Relaxed structures from a DFT study of Si on Ga's site at the antiphase boundary on (110) in GaAs (F-43m); after sliding sideways from the ideal structure

They can include metastable forms, forms that only their symmetry keeps from distorting, and reference structures, such as a clean host or a free molecule. Many lattices were held, and may come from another functional. Learned potentials proposed many of the starting structures, and made any amorphous part.

A periodic cell with the fault and a point defect at one site (108 As, 107 Ga and 1 Si atoms, charge +1), relaxed in r2SCAN:
216
Lattice="0 11.3437 0 -12.0318 0 0 0 0 36.1827" pbc="T T T"
Ga -10.025 3.006 0.943
Ga -2.004 3.005 0.943
As -12.03 4.421 0.946
As -8.015 10.083 0.945
As -4.013 10.083 0.944
Ga -6.014 3.006 0.955
As -8.023 4.423 0.951
As -4.006 4.423 0.951
Ga -10.022 8.671 0.957
Ga -6.014 8.658 0.958
Ga -2.007 8.671 0.956
As -12.03 10.085 0.97
Ga -8.013 0.156 2.933
Ga -4.017 0.157 2.932
Ga 0.001 0.188 2.945
Ga 0.001 5.839 2.938
As -10.018 1.577 2.96
As -6.015 1.58 2.969
As -2.012 1.577 2.96
Ga -8.032 5.827 2.956
Ga -3.998 5.827 2.955
As -6.015 7.232 2.979
As -10.034 7.265 2.985
As -1.996 7.265 2.985
Ga -10.046 3.013 4.944
Ga -1.985 3.013 4.944
As 0.001 4.437 4.948
As -8.009 10.1 4.942
As -4.022 10.1 4.942
Ga -6.016 3.009 4.969
As -8.03 4.411 4.961
As -4.001 4.411 4.961
Ga -10.001 8.686 4.998
Ga -6.015 8.669 4.97
Ga -2.031 8.685 4.998
As 0 10.129 4.999
As -10.054 1.465 6.941
As -6.016 1.502 6.946
As -1.978 1.465 6.941
As -10.025 7.162 6.945
As -6.016 7.16 6.943
As -2.008 7.162 6.945
Si 0 0.069 7.016
Ga -8.019 5.701 7.052
Ga -4.014 5.702 7.052
Ga 0 5.709 7.051
Ga -8.002 11.341 7.052
Ga -4.031 11.341 7.052
Ga -8.024 4.2 8.937
Ga -4.01 4.2 8.937
Ga -0.001 4.218 8.946
Ga -0.002 9.896 8.944
As -10.03 8.442 9.032
As -2.005 8.442 9.032
Ga -8.01 9.878 8.963
Ga -4.024 9.878 8.963
As -10.045 2.737 9.052
As -6.017 2.749 9.055
As -1.989 2.736 9.052
As -6.017 8.41 9.052
Ga -10.02 1.233 11.034
Ga -6.018 1.236 11.03
Ga -2.015 1.233 11.034
As -8.037 5.493 11.03
As -3.998 5.493 11.03
As -0.002 5.495 11.042
Ga -10.039 6.918 11.021
Ga -6.018 6.89 11.021
Ga -1.997 6.918 11.021
As -8.019 11.164 11.05
As -0.002 11.179 11.029
As -4.016 11.165 11.05
As -10.029 2.677 13.021
As -6.018 2.684 13.017
As -2.007 2.677 13.021
Ga -8.027 4.098 13.047
Ga -4.009 4.098 13.048
As -10.028 8.346 13.02
As -6.018 8.336 13.015
As -2.008 8.346 13.02
Ga -0.002 9.756 13.038
Ga -0.002 4.094 13.053
Ga -8.019 9.759 13.055
Ga -4.017 9.759 13.055
Ga -10.028 1.253 15.038
Ga -6.018 1.259 15.036
Ga -2.009 1.253 15.038
As -8.024 5.51 15.044
As -4.012 5.51 15.044
As -0.002 5.509 15.046
Ga -10.029 6.925 15.04
Ga -6.018 6.925 15.039
Ga -2.006 6.925 15.04
As -8.021 11.181 15.044
As -4.015 11.182 15.044
As -0.002 11.181 15.03
As -10.029 2.671 17.044
As -6.018 2.674 17.044
As -2.007 2.671 17.044
Ga -8.024 4.09 17.048
Ga -4.011 4.09 17.048
Ga -0.002 4.089 17.049
As -10.028 8.346 17.043
As -6.018 8.345 17.043
As -2.007 8.347 17.043
Ga -8.022 9.763 17.049
Ga -4.013 9.763 17.049
Ga -0.002 9.763 17.04
As -8.023 5.51 19.042
As -4.012 5.511 19.042
As -0.002 5.51 19.043
As -8.022 11.182 19.044
As -4.013 11.183 19.044
As -0.002 11.181 19.038
Ga -10.028 1.253 19.059
Ga -6.017 1.255 19.059
Ga -2.006 1.253 19.059
Ga -10.029 6.927 19.059
Ga -6.018 6.926 19.058
Ga -2.006 6.927 19.058
Ga -8.023 4.092 21.043
Ga -4.011 4.092 21.043
Ga -0.001 4.092 21.044
Ga -8.022 9.763 21.044
Ga -4.012 9.763 21.044
Ga -0.001 9.763 21.041
As -10.028 2.675 21.068
As -6.017 2.676 21.068
As -2.006 2.675 21.068
As -10.028 8.347 21.068
As -6.017 8.346 21.068
As -2.007 8.347 21.068
As -8.022 5.497 23.044
As -4.011 5.497 23.044
As -0.001 5.497 23.044
As -8.022 11.169 23.044
As -4.011 11.168 23.044
As -0.001 11.169 23.042
Ga -10.027 1.235 23.07
Ga -6.017 1.235 23.07
Ga -2.006 1.235 23.07
Ga -10.027 6.907 23.07
Ga -6.017 6.906 23.07
Ga -2.006 6.907 23.07
As -10.027 2.758 25.036
As -6.016 2.758 25.036
As -2.006 2.758 25.036
As -10.026 8.43 25.036
As -6.016 8.429 25.036
As -2.006 8.43 25.036
Ga -8.021 4.213 25.142
Ga -4.011 4.213 25.142
Ga 0 4.212 25.142
Ga -8.021 9.885 25.142
Ga -4.011 9.885 25.142
Ga 0 9.884 25.142
Ga -8.02 0.045 27.032
Ga -4.01 0.045 27.032
Ga 0 0.044 27.033
Ga -8.021 5.716 27.032
Ga -4.01 5.716 27.032
Ga 0 5.716 27.031
As -10.026 1.499 27.139
As -6.015 1.5 27.139
As -2.005 1.499 27.139
As -10.026 7.171 27.14
As -6.015 7.171 27.139
As -2.005 7.171 27.139
Ga -10.026 3.022 29.103
Ga -6.015 3.023 29.103
Ga -2.004 3.022 29.103
As -8.021 4.432 29.131
As -4.009 4.432 29.131
As 0.001 4.432 29.131
Ga -10.026 8.694 29.104
Ga -6.015 8.693 29.103
Ga -2.004 8.694 29.104
As -8.02 10.103 29.131
As -4.01 10.103 29.131
As 0.001 10.103 29.134
Ga -12.03 0.165 31.134
Ga -8.019 0.165 31.129
Ga -4.009 0.165 31.129
As -10.025 1.581 31.106
As -6.014 1.581 31.106
As -2.004 1.58 31.106
Ga -12.03 5.837 31.129
Ga -8.021 5.837 31.131
Ga -4.008 5.837 31.131
As -10.025 7.254 31.109
As -6.014 7.252 31.107
As -2.003 7.254 31.109
Ga -10.025 3.001 33.113
Ga -6.014 3.002 33.114
Ga -2.003 3.001 33.113
As -12.03 4.417 33.131
As -8.02 4.417 33.133
As -4.008 4.417 33.133
Ga -10.025 8.675 33.117
Ga -6.014 8.673 33.114
Ga -2.004 8.675 33.117
As -12.03 10.091 33.141
As -8.018 10.09 33.131
As -4.01 10.09 33.131
Ga -12.03 0.165 35.139
Ga -8.016 0.164 35.125
Ga -4.012 0.164 35.125
As -10.024 1.58 35.13
As -6.014 1.587 35.133
As -2.004 1.58 35.13
Ga -12.03 5.839 35.123
Ga -8.021 5.837 35.126
Ga -4.008 5.837 35.126
As -10.025 7.256 35.133
As -6.014 7.252 35.129
As -2.003 7.256 35.133

A periodic cell with the fault and a point defect at one site (108 As, 107 Ga and 1 Si atoms, charge +1), relaxed in r2SCAN:
216
Lattice="0 11.3437 0 -12.0318 0 0 0 0 36.1827" pbc="T T T"
Ga -6.01 2.992 0.947
Ga -2.013 2.992 0.947
As -8.015 4.413 0.938
As -4.012 4.413 0.942
As -0.009 4.414 0.937
Ga -10.028 3.024 0.955
Ga -10.028 8.675 0.953
Ga -6.029 8.662 0.971
Ga -1.995 8.662 0.971
As -12.025 10.101 0.962
As -8.031 10.101 0.962
As -4.012 10.068 0.955
Ga -4.011 0.139 2.945
Ga -12.01 5.823 2.925
Ga -8.045 5.822 2.926
Ga -4.012 5.817 2.941
Ga -7.999 0.159 2.971
Ga -0.024 0.16 2.971
As -10.028 1.61 3.025
As -6.006 1.576 2.968
As -2.018 1.577 2.968
As -6.026 7.224 2.986
As -1.998 7.225 2.986
As -10.028 7.256 2.973
Si -10.028 3.011 4.973
Ga -6.008 2.981 4.978
Ga -2.017 2.982 4.978
As -11.986 4.39 4.952
As -8.07 4.389 4.952
As -4.012 4.428 4.954
Ga -10.028 8.688 4.977
Ga -6.012 8.672 4.975
Ga -2.012 8.673 4.974
As -8.016 10.088 4.954
As -4.012 10.089 4.952
As -0.007 10.089 4.954
As -10.027 1.522 6.894
As -10.028 7.177 6.946
As -6.022 7.153 6.933
As -2.002 7.154 6.932
Ga -8.004 0.042 7.036
Ga -0.019 0.042 7.036
As -6.006 1.494 6.954
As -2.017 1.494 6.954
Ga -4.012 0.021 7.055
Ga -12.015 5.707 7.074
Ga -8.042 5.708 7.074
Ga -4.012 5.704 7.059
Ga -12.017 9.897 8.949
Ga -8.038 9.897 8.949
Ga -4.012 9.868 8.945
As -10.027 2.767 9.026
Ga -8.012 4.211 8.96
Ga -4.011 4.216 8.955
Ga -0.01 4.21 8.96
As -6.033 8.426 9.033
As -1.991 8.426 9.033
As -6.012 2.755 9.056
As -2.01 2.754 9.056
As -10.028 8.428 9.053
Ga -10.027 1.228 11.011
Ga -6.012 1.232 11.026
Ga -2.011 1.232 11.027
As -8.022 5.498 11.047
As -4.011 5.508 11.041
As -0.001 5.498 11.046
Ga -10.027 6.907 11.028
Ga -6.021 6.914 11.019
Ga -2.001 6.915 11.018
As -8.02 11.169 11.044
As -4.012 11.158 11.038
As -0.003 11.169 11.043
As -10.027 2.677 13.004
As -6.013 2.676 13.017
As -2.009 2.676 13.018
Ga -4.011 4.099 13.048
As -10.027 8.347 13.021
As -6.017 8.348 13.017
As -2.005 8.348 13.017
Ga -8.02 4.091 13.051
Ga -0.003 4.091 13.05
Ga -8.022 9.763 13.053
Ga -4.011 9.763 13.051
Ga 0 9.764 13.052
Ga -10.027 1.256 15.029
Ga -6.015 1.256 15.037
Ga -2.007 1.257 15.037
As -8.022 5.509 15.044
As -4.011 5.512 15.044
As 0 5.509 15.044
Ga -10.027 6.926 15.038
Ga -6.017 6.926 15.036
Ga -2.005 6.927 15.036
As -8.021 11.185 15.043
As -4.011 11.182 15.044
As -0.001 11.184 15.043
As -10.027 2.674 17.038
As -6.016 2.675 17.043
As -2.006 2.674 17.044
Ga -8.022 4.091 17.047
Ga -4.011 4.092 17.048
Ga -0.001 4.091 17.047
As -10.027 8.346 17.043
As -6.017 8.347 17.041
As -2.005 8.346 17.042
Ga -8.022 9.764 17.046
Ga -4.011 9.763 17.047
Ga 0 9.764 17.046
As -8.022 5.512 19.042
As -4.011 5.513 19.042
As 0 5.511 19.042
As -8.021 11.184 19.042
As -4.011 11.183 19.042
As 0 11.183 19.042
Ga -10.027 1.255 19.054
Ga -6.016 1.256 19.057
Ga -2.006 1.255 19.058
Ga -10.027 6.928 19.058
Ga -6.017 6.928 19.056
Ga -2.005 6.928 19.057
Ga -8.021 4.093 21.042
Ga -4.011 4.093 21.042
Ga 0 4.092 21.042
Ga -8.021 9.765 21.042
Ga -4.011 9.765 21.042
Ga 0 9.765 21.042
As -10.026 2.676 21.066
As -6.016 2.676 21.067
As -2.006 2.677 21.067
As -10.026 8.349 21.068
As -6.016 8.348 21.067
As -2.005 8.349 21.067
As -8.022 5.497 23.043
As -4.011 5.498 23.043
As 0 5.498 23.043
As -8.021 11.17 23.044
As -4.011 11.169 23.043
As 0 11.17 23.043
Ga -10.026 1.236 23.068
Ga -6.016 1.236 23.068
Ga -2.006 1.236 23.068
Ga -10.026 6.908 23.069
Ga -6.016 6.907 23.068
Ga -2.005 6.908 23.068
As -10.026 2.759 25.037
As -6.016 2.759 25.035
As -2.006 2.759 25.036
As -10.026 8.431 25.036
As -6.016 8.431 25.036
As -2.005 8.431 25.036
Ga -8.021 4.214 25.141
Ga -4.011 4.214 25.141
Ga 0 4.213 25.14
Ga -8.021 9.886 25.141
Ga -4.011 9.885 25.141
Ga 0 9.885 25.14
Ga -8.021 0.045 27.032
Ga -4.011 0.045 27.031
Ga 0 0.045 27.031
Ga -8.022 5.717 27.03
Ga -4.011 5.718 27.031
Ga 0 5.717 27.03
As -10.027 1.499 27.141
As -6.016 1.5 27.139
As -2.006 1.5 27.139
As -10.027 7.172 27.139
As -6.016 7.172 27.14
As -2.005 7.172 27.14
Ga -10.027 3.022 29.107
Ga -6.016 3.022 29.102
Ga -2.006 3.023 29.102
As -8.021 4.432 29.13
As -4.011 4.433 29.131
As 0 4.432 29.13
Ga -10.027 8.695 29.103
Ga -6.017 8.695 29.104
Ga -2.005 8.695 29.104
As -8.022 10.105 29.133
As -4.011 10.104 29.131
As 0 10.105 29.132
Ga -8.022 0.166 31.131
Ga -4.011 0.165 31.129
Ga -0.001 0.167 31.131
As -10.027 1.583 31.116
As -6.016 1.582 31.107
As -2.007 1.582 31.107
Ga -8.022 5.835 31.128
Ga -4.011 5.837 31.129
Ga 0 5.835 31.127
As -10.027 7.252 31.107
As -6.017 7.252 31.108
As -2.005 7.253 31.108
Ga -10.027 3.002 33.127
Ga -6.014 3 33.115
Ga -2.009 3.001 33.115
As -8.021 4.415 33.132
As -4.012 4.422 33.134
As -0.002 4.416 33.132
Ga -10.027 8.674 33.112
Ga -6.018 8.672 33.115
Ga -2.005 8.674 33.115
As -8.022 10.09 33.134
As -4.011 10.087 33.131
As 0 10.09 33.134
Ga -4.011 0.149 35.13
Ga -8.019 0.162 35.129
Ga -0.004 0.162 35.129
As -6.013 1.575 35.129
As -2.01 1.575 35.129
Ga -8.022 5.84 35.118
Ga -4.012 5.842 35.128
Ga -0.001 5.842 35.117
As -10.027 7.258 35.131
As -6.02 7.259 35.136
As -2.003 7.259 35.136
As -10.027 1.577 35.152

A periodic cell with the fault and a point defect at one site (108 As, 107 Ga and 1 Si atoms, charge +1), relaxed in r2SCAN:
216
Lattice="0 11.3437 0 -12.0318 0 0 0 0 36.1827" pbc="T T T"
Ga -10.047 2.986 0.937
Ga -1.985 2.986 0.937
As 0 4.418 0.946
As -8.011 10.08 0.94
As -4.022 10.08 0.94
Ga -6.016 2.982 0.955
As -8.03 4.39 0.959
As -4.002 4.39 0.959
Ga -6.016 8.643 0.959
Ga -10.007 8.665 0.982
Ga -2.026 8.665 0.982
As -0.001 10.121 0.997
Ga -8.01 0.119 2.948
Ga -4.021 0.119 2.948
Ga -8.019 5.811 2.95
Ga -4.014 5.812 2.95
Ga 0 5.825 2.949
Si 0 0.155 2.951
As -10.071 1.536 2.975
As -1.961 1.537 2.976
As -6.016 1.573 2.976
As -10.024 7.236 2.978
As -6.017 7.232 2.977
As -2.009 7.236 2.978
As -8.031 4.403 4.944
As -4.001 4.403 4.944
As -0.001 10.135 4.905
Ga -10.05 3.006 5.003
Ga -6.016 3.003 4.985
Ga -1.983 3.007 5.004
As 0 4.434 4.957
Ga -10.006 8.689 4.958
Ga -6.016 8.666 4.981
Ga -2.027 8.689 4.958
As -8.01 10.098 4.963
As -4.022 10.098 4.963
As -10.037 7.183 6.934
As -6.017 7.152 6.939
As -1.996 7.184 6.934
As -10.021 1.494 6.958
As -6.017 1.499 6.953
As -2.012 1.494 6.958
Ga -8.036 5.707 7.043
Ga -3.997 5.707 7.043
Ga -8.014 0.037 7.068
Ga -4.019 0.038 7.068
Ga -0.001 0.059 7.051
Ga 0 5.718 7.062
Ga -8.027 4.221 8.948
Ga -4.006 4.221 8.948
Ga 0 9.869 8.931
As -6.016 2.769 9.048
Ga 0 4.217 8.954
As -10.025 8.426 9.046
As -6.016 8.416 9.044
As -2.008 8.427 9.046
Ga -8.018 9.878 8.954
Ga -4.015 9.878 8.954
As -10.028 2.761 9.056
As -2.005 2.761 9.056
Ga -10.026 1.233 11.024
Ga -6.016 1.242 11.021
Ga -2.006 1.234 11.024
As -8.022 5.498 11.043
As -4.01 5.498 11.044
As 0 5.498 11.046
Ga -10.027 6.907 11.025
Ga -6.016 6.906 11.025
Ga -2.005 6.907 11.024
As -8.019 11.17 11.042
As -4.014 11.17 11.042
As 0 11.168 11.022
As -10.027 2.675 13.018
As -6.016 2.678 13.019
As -2.005 2.675 13.018
Ga -8.022 4.092 13.05
Ga -4.01 4.092 13.049
As -6.016 8.349 13.018
As -10.026 8.351 13.016
As -2.006 8.351 13.016
Ga -8.02 9.767 13.05
Ga -4.012 9.767 13.05
Ga 0 9.767 13.037
Ga 0 4.092 13.051
Ga -10.027 1.256 15.036
Ga -6.016 1.257 15.036
Ga -2.005 1.256 15.036
As -8.022 5.513 15.042
As -4.009 5.513 15.042
As 0 5.513 15.043
Ga -10.027 6.93 15.034
Ga -6.016 6.928 15.035
Ga -2.005 6.93 15.034
As -8.021 11.184 15.044
As -4.01 11.184 15.044
As 0 11.184 15.036
As -10.027 2.676 17.043
As -6.016 2.678 17.042
As -2.005 2.676 17.043
Ga -8.022 4.094 17.045
Ga -4.009 4.094 17.045
Ga 0 4.094 17.045
As -10.026 8.348 17.042
As -6.016 8.348 17.042
As -2.005 8.348 17.042
Ga -8.021 9.765 17.046
Ga -4.01 9.765 17.046
Ga 0 9.765 17.04
As -8.021 5.513 19.042
As -4.01 5.513 19.042
As 0 5.513 19.042
As -8.021 11.185 19.042
As -4.011 11.185 19.042
As 0 11.184 19.039
Ga -10.027 1.257 19.055
Ga -6.016 1.258 19.054
Ga -2.005 1.257 19.055
Ga -10.027 6.93 19.055
Ga -6.016 6.929 19.054
Ga -2.005 6.93 19.055
Ga -8.021 4.094 21.04
Ga -4.01 4.094 21.04
Ga 0 4.095 21.04
Ga -8.02 9.766 21.04
Ga -4.011 9.766 21.04
Ga 0 9.767 21.04
As -10.026 2.678 21.067
As -6.016 2.678 21.067
As -2.005 2.678 21.067
As -6.016 8.35 21.066
As -10.026 8.351 21.067
As -2.005 8.351 21.067
As -8.021 5.499 23.043
As -4.01 5.499 23.043
As 0 5.5 23.042
As -8.021 11.171 23.043
As -4.01 11.171 23.043
As 0 11.171 23.044
Ga -10.026 1.237 23.067
Ga -6.015 1.237 23.066
Ga -2.005 1.237 23.066
Ga -10.026 6.91 23.067
Ga -6.016 6.908 23.066
Ga -2.005 6.909 23.067
As -10.026 2.76 25.035
As -6.016 2.76 25.034
As -2.005 2.76 25.035
As -10.026 8.432 25.036
As -6.016 8.431 25.035
As -2.005 8.432 25.036
Ga -8.021 4.215 25.139
Ga -4.01 4.215 25.139
Ga 0 4.215 25.138
Ga -8.02 9.886 25.139
Ga -4.011 9.886 25.139
Ga 0 9.885 25.141
Ga -8.02 0.046 27.028
Ga -4.011 0.046 27.028
Ga 0 0.045 27.033
Ga -8.021 5.718 27.03
Ga -4.01 5.718 27.03
Ga 0 5.718 27.028
As -10.026 1.5 27.138
As -6.015 1.501 27.138
As -2.005 1.5 27.137
As -10.026 7.173 27.14
As -6.016 7.172 27.138
As -2.005 7.173 27.14
Ga -10.027 3.021 29.1
Ga -6.015 3.023 29.1
Ga -2.005 3.021 29.1
As -8.022 4.432 29.131
As -4.009 4.432 29.131
As 0 4.432 29.129
Ga -10.026 8.695 29.103
Ga -6.015 8.694 29.101
Ga -2.005 8.696 29.103
As -8.02 10.105 29.129
As -4.011 10.105 29.129
As 0 10.105 29.139
Ga -8.018 0.163 31.128
Ga -4.013 0.164 31.128
Ga 0 0.164 31.14
As -10.025 1.579 31.106
As -6.016 1.585 31.108
As -2.006 1.579 31.105
Ga -8.022 5.836 31.128
Ga -4.009 5.837 31.128
Ga 0 5.837 31.125
As -10.027 7.253 31.108
As -6.016 7.25 31.104
As -2.004 7.254 31.108
Ga -10.026 3.005 33.105
Ga -6.016 3.005 33.115
Ga -2.006 3.005 33.104
As -8.024 4.422 33.135
As -4.007 4.422 33.135
As 0 4.42 33.13
Ga -10.024 8.67 33.117
Ga -6.016 8.657 33.118
Ga -2.008 8.67 33.117
As -8.017 10.081 33.128
As -4.014 10.081 33.128
As 0 10.084 33.152
Ga -8.015 0.155 35.118
Ga -4.017 0.155 35.118
Ga 0 0.188 35.126
As -10.019 1.577 35.119
As -6.016 1.578 35.126
As -2.013 1.578 35.119
Ga -8.033 5.825 35.141
Ga -3.999 5.825 35.141
Ga 0 5.837 35.124
As -6.016 7.232 35.137
As -10.035 7.264 35.144
As -1.997 7.264 35.144

A periodic cell with the fault and a point defect at one site (108 As, 107 Ga and 1 Si atoms, charge +1), relaxed in r2SCAN:
216
Lattice="0 11.3437 0 -12.0318 0 0 0 0 36.1827" pbc="T T T"
As -11.988 4.372 0.95
Si -10.027 2.991 0.958
Ga -6.005 2.955 0.962
Ga -2.018 2.956 0.962
As -8.066 4.372 0.95
As -4.012 4.411 0.951
Ga -6.013 8.647 0.964
Ga -2.009 8.648 0.964
Ga -10.027 8.66 0.963
As -8.018 10.07 0.951
As -4.011 10.069 0.951
As -0.004 10.071 0.951
Ga -8.002 0.158 2.928
Ga -0.021 0.159 2.927
As -10.027 1.611 2.921
Ga -4.011 0.137 2.952
As -6.006 1.573 2.985
As -2.017 1.573 2.985
Ga -12.01 5.819 2.975
Ga -8.044 5.819 2.975
Ga -4.011 5.817 2.959
As -6.025 7.226 2.969
As -1.996 7.226 2.969
As -10.027 7.254 2.981
As -12.023 10.119 4.943
As -8.031 10.118 4.943
Ga -10.027 3.039 4.985
Ga -6.01 3.011 4.993
Ga -2.012 3.012 4.993
As -8.015 4.425 4.967
As -4.011 4.427 4.962
As -0.007 4.425 4.967
Ga -10.027 8.696 4.987
Ga -6.028 8.686 4.97
Ga -1.994 8.687 4.97
As -4.011 10.085 4.95
As -10.027 1.49 6.931
As -2.008 1.493 6.95
As -10.027 7.176 6.948
As -6.02 7.178 6.943
As -2.001 7.178 6.943
As -6.014 1.493 6.95
Ga -8.019 0.04 7.058
Ga -4.011 0.031 7.055
Ga -0.003 0.04 7.058
Ga -8.021 5.722 7.066
Ga -4.011 5.725 7.057
Ga -0.001 5.721 7.067
Ga -4.011 4.221 8.949
As -10.026 2.759 9.035
As -6.013 2.76 9.049
As -2.009 2.76 9.049
Ga -8.02 4.213 8.95
Ga -0.002 4.213 8.951
As -2.005 8.431 9.05
Ga -8.022 9.885 8.951
Ga -4.011 9.883 8.952
Ga 0 9.884 8.951
As -10.027 8.431 9.053
As -6.018 8.431 9.05
Ga -10.027 1.238 11.015
Ga -6.015 1.239 11.023
Ga -2.007 1.239 11.023
As -8.022 5.497 11.044
As -4.011 5.5 11.044
As 0 5.497 11.043
Ga -10.027 6.907 11.024
Ga -6.017 6.908 11.022
Ga -2.004 6.908 11.022
As -8.021 11.173 11.041
As -4.011 11.171 11.043
As -0.001 11.174 11.04
As -10.027 2.678 13.014
As -6.016 2.678 13.019
As -2.006 2.679 13.019
Ga -8.021 4.094 13.05
Ga -4.011 4.095 13.049
Ga 0 4.094 13.049
As -10.027 8.351 13.018
As -6.017 8.351 13.017
As -2.005 8.351 13.017
Ga -8.022 9.767 13.047
Ga -4.011 9.766 13.048
Ga 0 9.768 13.047
Ga -10.027 1.258 15.032
Ga -6.016 1.257 15.034
Ga -2.006 1.258 15.035
As -8.022 5.514 15.043
As -4.011 5.514 15.044
As 0 5.514 15.044
Ga -10.027 6.93 15.034
Ga -6.016 6.93 15.033
Ga -2.005 6.93 15.034
As -8.022 11.185 15.043
As -4.011 11.185 15.043
As 0 11.186 15.043
As -10.027 2.677 17.042
As -6.016 2.678 17.042
As -2.006 2.677 17.043
Ga -8.022 4.094 17.044
Ga -4.011 4.095 17.044
Ga 0 4.094 17.044
As -10.027 8.349 17.043
As -6.017 8.349 17.042
As -2.005 8.349 17.043
Ga -8.022 9.766 17.044
Ga -4.011 9.766 17.044
Ga 0 9.766 17.044
As -8.022 5.514 19.042
As -4.011 5.514 19.042
As 0 5.514 19.042
As -8.022 11.186 19.042
As -4.011 11.186 19.042
As 0 11.186 19.042
Ga -10.027 1.258 19.054
Ga -6.016 1.258 19.053
Ga -2.006 1.258 19.054
Ga -10.027 6.93 19.054
Ga -6.017 6.93 19.053
Ga -2.005 6.93 19.054
Ga -8.021 4.095 21.039
Ga -4.011 4.095 21.039
Ga 0 4.095 21.039
Ga -8.021 9.767 21.039
Ga -4.011 9.766 21.039
Ga 0 9.767 21.039
As -10.027 2.679 21.069
As -6.016 2.678 21.067
As -2.006 2.679 21.067
As -10.027 8.351 21.067
As -6.016 8.35 21.067
As -2.005 8.351 21.067
As -8.022 5.499 23.043
As -4.011 5.5 23.042
As 0 5.5 23.042
As -8.022 11.171 23.043
As -4.011 11.171 23.043
As 0 11.172 23.043
Ga -10.027 1.238 23.068
Ga -6.016 1.237 23.064
Ga -2.006 1.238 23.065
Ga -10.027 6.91 23.065
Ga -6.017 6.909 23.065
Ga -2.006 6.91 23.065
As -10.026 2.759 25.04
As -6.016 2.76 25.034
As -2.006 2.76 25.034
As -10.027 8.432 25.035
As -6.017 8.432 25.036
As -2.005 8.432 25.036
Ga -8.021 4.214 25.137
Ga -4.011 4.215 25.137
Ga -0.001 4.214 25.136
Ga -8.021 9.887 25.138
Ga -4.011 9.886 25.138
Ga 0 9.887 25.138
Ga -8.021 0.046 27.029
Ga -4.011 0.046 27.027
Ga -0.001 0.046 27.028
Ga -8.022 5.717 27.027
Ga -4.011 5.718 27.027
Ga 0 5.716 27.026
As -10.027 1.499 27.146
As -6.016 1.501 27.137
As -2.007 1.502 27.138
As -10.027 7.172 27.138
As -6.017 7.172 27.139
As -2.005 7.172 27.139
Ga -10.027 3.021 29.112
Ga -6.013 3.021 29.1
Ga -2.009 3.022 29.1
As -8.021 4.43 29.129
As -4.011 4.437 29.131
As -0.001 4.43 29.129
Ga -10.027 8.695 29.098
Ga -6.018 8.694 29.101
Ga -2.005 8.694 29.1
As -8.023 10.105 29.131
As -4.011 10.101 29.128
As 0 10.105 29.131
Ga -4.011 0.149 31.131
Ga -8.019 0.162 31.13
Ga -0.003 0.162 31.129
As -10.027 1.576 31.127
As -6.012 1.573 31.103
As -2.01 1.574 31.103
Ga -8.022 5.839 31.119
Ga -4.011 5.841 31.129
Ga -0.001 5.84 31.118
As -10.027 7.256 31.105
As -6.02 7.257 31.111
As -2.003 7.258 31.11
Ga -10.027 3.025 33.114
Ga -6.01 2.99 33.106
Ga -2.013 2.992 33.106
As -8.013 4.412 33.121
As -4.012 4.413 33.126
As -0.009 4.413 33.12
Ga -10.027 8.674 33.112
Ga -6.027 8.661 33.13
Ga -1.994 8.662 33.129
As -12.024 10.1 33.143
As -8.03 10.1 33.143
As -4.011 10.068 33.137
Ga -4.01 0.136 35.13
As -6.005 1.573 35.124
As -2.016 1.574 35.124
Ga -12.011 5.822 35.109
Ga -8.043 5.821 35.11
Ga -4.011 5.818 35.125
As -6.025 7.227 35.143
As -1.997 7.228 35.143
As -10.027 7.255 35.13
Ga -8 0.156 35.154
Ga -0.022 0.157 35.153
As -10.027 1.611 35.181
